Relaxed crystal structures

ZrCo2 (Fd-3m), relaxed in PBEsol:
{"group": "Fd-3m", "origin": 2, "cell": {"a": 6.803}, "sites": [["Zr", "8a", 0.125, 0.125, 0.125], ["Co", "16d", 0.5, 0.5, 0.5]]}

ZrFe3 (P-4m2), relaxed in r2SCAN:
{"group": "P-4m2", "cell": {"a": 4.942, "c": 7.003}, "sites": [["Zr", "1c", 0.5, 0.5, 0.5], ["Zr", "2g", 0, 0.5, 0.7653], ["Fe", "1a", 0, 0, 0], ["Fe", "4j", 0.2477, 0, 0.628], ["Fe", "4k", 0.7524, 0.5, 0.1238]]}
